Relaxed structures from a DFT study of the aqueous equilibrium [Sn(OH)4(H2O)2] ⇌ [Sn(OH)5(H2O)]⁻ + H⁺

They can include metastable forms and fragments. Learned potentials proposed many of the starting structures.

A dissolved species (8 H, 6 O and 1 Sn atoms, singlet), relaxed in B3LYP-D4 in a continuum of water:
15
pbc="F F F"
Sn -0.032 -0.282 0.286
O 0.422 -2.258 0.174
O -0.906 -0.15 2.117
O -0.381 2.001 0.225
O 1.843 0.275 0.79
O 0.859 0.117 -1.79
O -1.702 -0.306 -0.86
H -0.318 -2.753 -0.213
H -0.938 -1.027 2.532
H -0.898 2.302 -0.542
H 0.444 2.517 0.211
H 1.903 0.362 1.754
H 1.795 -0.132 -1.882
H 0.391 -0.329 -2.518
H -2.483 -0.336 -0.284

A dissolved species (6 H, 5 O and 1 Sn atoms, singlet), relaxed in B3LYP-D4 in a continuum of water:
12
pbc="F F F"
Sn -0.119 0.183 -0.106
O -0.281 0.739 1.805
O -1.628 -0.784 -0.978
O 1.732 -0.266 -0.713
O 0.034 -1.846 0.942
O -0.442 1.943 -1.056
H -0.407 1.701 1.86
H 0.185 2.625 -0.766
H -2.043 -0.213 -1.646
H 2.064 0.43 -1.304
H 0.17 -2.606 0.35
H 0.737 -1.904 1.612

A dissolved species (4 H, 4 O and 1 Sn atoms, singlet), relaxed in B3LYP-D4 in a continuum of water:
9
pbc="F F F"
Sn -0.073 -0.112 0.157
O 0.148 -2.049 0.487
O -1.058 0.387 1.796
O 1.611 0.939 0.144
O -1.103 0.079 -1.529
H 0.556 -2.502 -0.27
H -1.137 1.351 1.896
H 2.015 0.956 -0.741
H -0.959 0.95 -1.939

A dissolved species (8 H, 6 O and 1 Sn atoms, singlet), relaxed in B3LYP-D4 in a continuum of water:
15
pbc="F F F"
Sn -0.052 -0.229 0.338
O 0.468 -2.186 0.187
O -0.948 -0.169 2.163
O -0.362 2.037 0.358
O 1.795 0.388 0.876
O 0.761 0.213 -1.786
O -1.744 -0.235 -0.776
H -0.26 -2.704 -0.191
H -0.99 -1.061 2.541
H -0.984 2.346 -0.323
H 0.446 2.568 0.245
H 2.386 -0.378 0.948
H 1.701 -0.013 -1.892
H 0.292 -0.25 -2.502
H -2.509 -0.328 -0.187

A dissolved species with 12 outer waters (32 H, 18 O and 1 Sn atoms, singlet), relaxed in B3LYP-D4 in a continuum of water:
51
pbc="F F F"
Sn 0.309 -0.137 0.462
O 0.536 -2.123 0.993
O -0.907 0.385 2.046
O 0.14 1.967 -0.166
O 2.029 0.42 1.415
O 1.539 -0.365 -1.316
O -1.251 -0.541 -0.816
H 0.234 -2.699 0.272
H -1.028 -0.396 2.622
H -0.562 2.093 -0.861
H 0.989 2.358 -0.548
H 1.804 1.003 2.17
H 2.421 -0.835 -1.221
H 1.047 -0.742 -2.106
H -2.091 -0.526 -0.316
O -3.803 -2.336 2.147
H -3.924 -3.053 1.506
H -2.874 -2.435 2.471
O -4.201 2.091 -0.819
H -4.028 1.369 -0.168
H -4.972 1.795 -1.326
O 3.217 -2.057 1.638
H 2.309 -2.38 1.434
H 3.021 -1.1 1.76
O -1.203 -2.352 3.036
H -0.88 -2.888 3.774
H -0.519 -2.422 2.316
O 4.122 1.291 -0.015
H 3.374 0.983 0.567
H 4.329 0.497 -0.539
O 0.747 2.044 3.441
H 0.028 1.486 3.049
H 0.845 1.726 4.351
O -3.442 0.172 1.001
H -3.696 -0.706 1.367
H -2.585 0.382 1.448
O -1.758 1.785 -2.081
H -1.632 0.856 -1.752
H -2.661 2.015 -1.754
O -0.108 -1.259 -3.192
H -0.31 -0.485 -3.769
H -0.754 -1.174 -2.454
O 3.903 -1.482 -0.928
H 3.766 -1.822 -0.004
H 4.146 -2.248 -1.468
O 2.355 3.002 -1.162
H 2.346 2.916 -2.128
H 3.076 2.392 -0.851
O -0.762 1.093 -4.55
H -1.452 0.989 -5.222
H -1.226 1.453 -3.756

A dissolved species with 12 outer waters (32 H, 18 O and 1 Sn atoms, singlet), relaxed in B3LYP-D4 in a continuum of water:
51
pbc="F F F"
Sn -0.196 -0.293 0.332
O 0.493 -2.23 0.106
O -1.222 -0.619 2.098
O -0.811 1.797 0.45
O 1.555 0.187 1.236
O 0.697 0.283 -1.581
O -1.885 -0.616 -0.796
H -0.012 -2.704 -0.58
H -0.923 -1.468 2.482
H -1.176 2.189 -0.403
H -0.083 2.432 0.74
H 1.404 0.696 2.061
H 1.692 0.191 -1.658
H 0.335 -0.181 -2.391
H -2.669 -0.662 -0.209
O -0.186 -0.979 -3.769
H 0.532 -1.281 -4.346
H -0.581 -1.792 -3.367
O 3.31 -0.091 -1.892
H 3.351 -0.962 -1.411
H 3.5 -0.291 -2.821
O 1.102 3.472 1.197
H 1.866 3.133 0.681
H 1.232 3.077 2.091
O 3.219 1.959 0.122
H 2.635 1.258 0.524
H 3.429 1.578 -0.749
O -2.427 0.671 -3.084
H -1.72 0.312 -3.651
H -2.283 0.182 -2.228
O -3.808 -0.782 1.34
H -4.232 0.069 1.526
H -2.911 -0.72 1.762
O -0.096 -3.258 2.563
H 0.71 -3.247 3.101
H 0.201 -3.004 1.651
O 1.22 1.938 3.475
H 1.767 1.968 4.273
H 0.292 1.747 3.776
O 3.127 -2.348 -0.428
H 2.147 -2.347 -0.24
H 3.3 -3.183 -0.887
O -1.334 1.241 4.001
H -1.956 1.921 3.701
H -1.335 0.549 3.28
O -1.353 -2.847 -2.186
H -1.72 -2.078 -1.67
H -2.109 -3.405 -2.417
O -1.667 2.912 -1.788
H -1.972 2.159 -2.362
H -2.449 3.469 -1.657

A dissolved species with 12 outer waters (32 H, 18 O and 1 Sn atoms, singlet), relaxed in B3LYP-D4 in a continuum of water:
51
pbc="F F F"
Sn -0.073 -0.081 0.029
O 0.21 -2.066 0.474
O -1.545 0.266 1.442
O -0.24 2.004 -0.564
O 1.501 0.511 1.177
O 1.372 -0.088 -1.602
O -1.454 -0.5 -1.446
H -0.37 -2.622 -0.09
H -1.721 -0.556 1.929
H -1.13 2.386 -0.871
H 0.223 2.64 0.042
H 1.391 0.221 2.116
H 2.2 -0.677 -1.544
H 0.984 -0.118 -2.508
H -2.326 -0.126 -1.214
O -1.543 -3.213 -1.489
H -1.648 -2.231 -1.568
H -2.387 -3.529 -1.132
O -0.356 0.107 -3.75
H -0.447 -0.6 -4.407
H -0.905 -0.177 -2.961
O -2.504 2.9 -1.451
H -3.102 2.22 -1.066
H -2.416 2.68 -2.411
O 1.34 3.214 1.247
H 2.12 3.62 0.84
H 1.56 2.25 1.332
O 1.086 -0.169 3.836
H 0.383 0.515 3.908
H 0.601 -1.012 3.669
O -3.688 0.811 -0.123
H -4.552 0.533 0.213
H -3.027 0.629 0.597
O 4.11 0.558 0.51
H 3.155 0.541 0.791
H 4.611 0.315 1.302
O -0.892 1.81 3.564
H -1.652 1.786 4.163
H -1.182 1.306 2.757
O -0.258 -2.482 3.099
H 0.171 -3.308 3.365
H -0.091 -2.399 2.122
O -2.055 2.28 -4.106
H -1.598 3.011 -4.55
H -1.399 1.543 -4.081
O 3.563 -1.432 -1.298
H 3.935 -0.765 -0.67
H 3.297 -2.186 -0.714
O 2.599 -3.283 0.47
H 2.449 -4.181 0.14
H 1.699 -2.855 0.484

A dissolved species (5 H, 5 O and 1 Sn atoms, charge -1, singlet), relaxed in B3LYP-D4 in a continuum of water:
11
pbc="F F F"
Sn 0.081 0.001 0.069
O -0.765 1.322 -1.22
O 1.392 1.389 0.835
O -1.193 -1.476 -0.605
O -0.702 -0.248 1.922
O 1.735 -0.989 -0.555
H -0.301 2.172 -1.167
H 0.922 2.022 1.399
H -1.204 -1.502 -1.574
H -1.438 -0.879 1.891
H 1.472 -1.813 -0.995

A dissolved species (5 H, 5 O and 1 Sn atoms, charge -1, singlet), relaxed in B3LYP-D4 in a continuum of water:
11
pbc="F F F"
Sn 0.048 -0.001 -0.092
O 0.021 -1.289 1.479
O 1.27 -1.302 -1.116
O 1.554 1.337 -0.309
O -1.169 1.365 0.867
O -1.428 -0.108 -1.475
H 1.275 2.198 0.04
H 0.916 -2.203 -1.072
H -0.765 1.651 1.7
H -1.155 -0.699 -2.195
H -0.566 -0.948 2.172

A dissolved species (5 H, 5 O and 1 Sn atoms, charge -1, singlet), relaxed in B3LYP-D4 in a continuum of water:
11
pbc="F F F"
Sn 0.052 -0.039 0.069
O 0.358 1.006 -1.683
O 0.918 1.478 1.097
O -1.968 -0.034 -0.128
O 1.06 -1.599 -0.743
O -0.103 -1.072 1.841
H 0.116 1.938 -1.57
H 0.932 1.273 2.045
H -2.211 0.398 -0.963
H 1.312 -1.392 -1.657
H -0.466 -1.959 1.691

A dissolved species (7 H, 6 O and 1 Sn atoms, charge -1, singlet), relaxed in B3LYP-D4 in a continuum of water:
14
pbc="F F F"
Sn -0.112 -0.197 0.373
O -0.94 -0.959 2.087
O -1.661 -1.036 -0.699
O 1.162 -1.744 -0.089
O 0.66 0.596 -1.767
O -1.014 1.659 0.384
O 1.548 0.681 1.208
H -0.391 -0.73 2.852
H -1.571 -0.822 -1.639
H 0.655 -2.451 -0.516
H 0.705 1.566 -1.803
H 1.56 0.287 -1.966
H -1.93 1.57 0.08
H 1.329 1.58 1.496

A dissolved species (7 H, 6 O and 1 Sn atoms, charge -1, singlet), relaxed in B3LYP-D4 in a continuum of water:
14
pbc="F F F"
Sn 0.014 -0.028 -0.452
O 2.029 -0.284 -0.759
O -0.3 -0.399 -2.443
O -1.944 0.323 0.091
O 0.632 0.365 1.842
O 0.28 2.009 -0.546
O -0.209 -1.949 0.266
H -0.568 2.456 -0.404
H 2.52 -0.113 0.059
H 0.601 -2.45 0.089
H 0.392 1.258 2.142
H -2.384 -0.517 0.292
H -1.251 -0.429 -2.632
H 0.187 -0.243 2.455

A dissolved species with 12 outer waters (31 H, 18 O and 1 Sn atoms, charge -1, singlet), relaxed in B3LYP-D4 in a continuum of water:
50
pbc="F F F"
Sn -1.018 -0.508 0.124
O -2.143 -1.253 1.683
O -2.394 -1.223 -1.22
O 0.173 -2.182 -0.106
O 0.123 0.316 -1.655
O -1.938 1.368 0.165
O 0.525 0.238 1.307
H -1.62 -1.294 2.498
H -2.509 -0.62 -1.985
H -0.29 -2.832 -0.672
H -0.277 1.172 -1.968
H 1.057 0.507 -1.39
H -2.805 1.285 0.61
H 0.358 1.179 1.507
O 2.577 0.543 -0.43
H 2.822 -0.395 -0.634
H 1.94 0.462 0.328
O 0.512 -1.03 3.668
H 1.21 -0.68 4.241
H 0.567 -0.5 2.823
O 2.879 2.922 -1.736
H 3.684 3.348 -1.405
H 2.833 2.056 -1.263
O 2.779 -2.138 -0.866
H 1.813 -2.171 -0.637
H 3.213 -2.558 -0.089
O -2.749 0.52 -3.484
H -2.228 1.301 -3.206
H -2.253 0.147 -4.228
O -1.61 -3.683 -1.87
H -1.232 -3.671 -2.761
H -1.977 -2.764 -1.73
O 0.545 4.276 -1.085
H 0.315 3.951 -0.184
H 1.398 3.83 -1.3
O -4.212 0.475 1.768
H -4.227 0.933 2.621
H -3.496 -0.212 1.856
O -1.319 2.55 -2.152
H -1.706 2.249 -1.288
H -0.676 3.258 -1.899
O -0.25 3.07 1.303
H -0.634 3.555 2.048
H -0.992 2.516 0.923
O 3.686 -3.356 1.505
H 4.156 -2.727 2.073
H 2.748 -3.351 1.836
O 1.051 -3.328 2.188
H 0.901 -2.599 2.831
H 0.694 -2.955 1.338

A dissolved species with 12 outer waters (31 H, 18 O and 1 Sn atoms, charge -1, singlet), relaxed in B3LYP-D4 in a continuum of water:
50
pbc="F F F"
Sn 0.061 -0.127 0.112
O -1.141 -1.082 1.5
O -1.151 -0.74 -1.442
O 1.291 -1.778 -0.159
O 1.326 0.903 -1.407
O -0.981 1.678 0.246
O 1.426 0.517 1.536
H -0.631 -1.22 2.322
H -1.107 -0.131 -2.213
H 0.791 -2.456 -0.655
H 1.482 1.882 -1.259
H 2.216 0.457 -1.463
H -1.869 1.485 0.608
H 1.279 1.459 1.743
O -1.09 3.175 -1.937
H -1.136 2.624 -1.099
H -1.824 3.804 -1.887
O -2.514 -3.247 0.625
H -3.157 -2.758 0.075
H -1.968 -2.51 1.007
O -1.171 1.028 -3.643
H -1.203 1.865 -3.117
H -2.034 0.972 -4.078
O 4.074 0.305 1.236
H 3.087 0.364 1.378
H 4.379 -0.367 1.864
O 0.949 -1.188 3.626
H 1.166 -0.463 2.988
H 1.375 -1.966 3.201
O 1.54 3.549 -1.088
H 1.355 3.64 -0.126
H 0.655 3.664 -1.498
O -0.715 -3.408 -1.596
H -0.889 -2.444 -1.741
H -1.291 -3.591 -0.823
O 3.499 -0.701 -1.288
H 2.773 -1.286 -0.948
H 3.891 -0.354 -0.453
O 0.647 3.334 1.541
H 0.25 3.977 2.146
H -0.107 2.815 1.143
O 2.102 -3.152 1.996
H 1.836 -2.632 1.185
H 3.071 -3.133 2
O -3.396 0.451 1.412
H -3.736 0.033 0.593
H -2.626 -0.13 1.631
O -3.741 -1.126 -0.907
H -4.254 -1.042 -1.724
H -2.789 -0.955 -1.163

A dissolved species with 12 outer waters (29 H, 17 O and 1 Sn atoms, charge -1, singlet), relaxed in B3LYP-D4 in a continuum of water:
47
pbc="F F F"
Sn 0.421 -0.461 -0.505
O 2.153 0.466 -0.046
O 0.26 -1.197 -2.378
O -0.47 1.314 -1.09
O 1.215 -2.228 0.152
O -1.16 -0.666 0.775
H 2.096 1.449 -0.044
H -0.136 1.67 -1.945
H 1.133 -2.379 1.121
H -1.939 -0.187 0.431
H 0.473 -2.153 -2.4
O -1.104 -0.023 -4.386
H -2.032 0.081 -4.074
H -0.644 -0.518 -3.66
O -3.719 0.285 -3.422
H -3.563 0.566 -2.485
H -4.154 1.043 -3.84
O -0.41 3.005 1.043
H -0.424 2.36 1.789
H -0.5 2.431 0.24
O -0.57 0.961 2.944
H -0.808 0.33 2.225
H 0.266 0.601 3.315
O 0.97 -3.979 -1.831
H 0.159 -4.499 -1.725
H 1.058 -3.459 -0.985
O -3.061 0.943 -0.844
H -3.48 1.721 -0.446
H -2.105 1.202 -1.003
O 0.268 2.213 -3.644
H -0.215 3.022 -3.873
H -0.27 1.472 -4.028
O 0.948 -2.757 2.909
H -0.035 -2.762 2.875
H 1.188 -1.91 3.345
O -1.802 -2.619 2.493
H -1.621 -1.931 1.798
H -2.111 -3.397 2.005
O 3.689 -0.132 2.035
H 4.315 0.604 2.11
H 3.129 0.081 1.234
O 2.178 3.273 0.24
H 2.781 3.448 0.977
H 1.27 3.286 0.639
O 1.748 -0.265 3.89
H 2.527 -0.158 3.28
H 2.09 -0.149 4.789

A dissolved species with 12 outer waters (29 H, 17 O and 1 Sn atoms, charge -1, singlet), relaxed in B3LYP-D4 in a continuum of water:
47
pbc="F F F"
Sn -0.23 0.589 0.234
O 1.457 1.675 0.475
O -0.381 -0.44 -1.51
O -1.309 2.12 -0.61
O 0.719 -1.028 1.101
O -1.644 0.481 1.677
H 1.342 2.61 0.188
H -0.871 2.533 -1.382
H 0.921 -0.874 2.052
H -2.304 1.197 1.587
H -0.002 -1.351 -1.496
O 0.767 -2.989 -1.667
H 0.344 -3.353 -0.862
H 1.622 -2.633 -1.329
O 0.138 3.268 -2.792
H -0.276 3.718 -3.543
H 0.503 2.415 -3.14
O 1.306 4.3 -0.531
H 0.948 4.028 -1.409
H 2.209 4.601 -0.71
O 1.111 0.803 -3.352
H 0.519 0.29 -2.733
H 1.044 0.369 -4.215
O -3.337 2.763 0.965
H -2.601 2.681 0.298
H -3.096 3.525 1.513
O -2.221 -3.499 2.883
H -2.03 -4.235 3.484
H -1.522 -3.553 2.184
O 1.098 -0.741 3.868
H 0.126 -0.888 4.007
H 1.529 -1.527 4.237
O 2.895 -1.748 -0.368
H 2.163 -1.481 0.247
H 3.113 -0.905 -0.828
O -0.249 -3.484 0.961
H 0.102 -2.546 1.049
H 0.453 -4.046 1.324
O -2.84 -0.424 -2.671
H -1.943 -0.453 -2.249
H -2.899 -1.249 -3.175
O -1.612 -0.981 3.933
H -1.674 -0.427 3.11
H -1.847 -1.888 3.629
O 3.212 0.816 -1.463
H 2.633 1.159 -0.735
H 2.611 0.801 -2.238
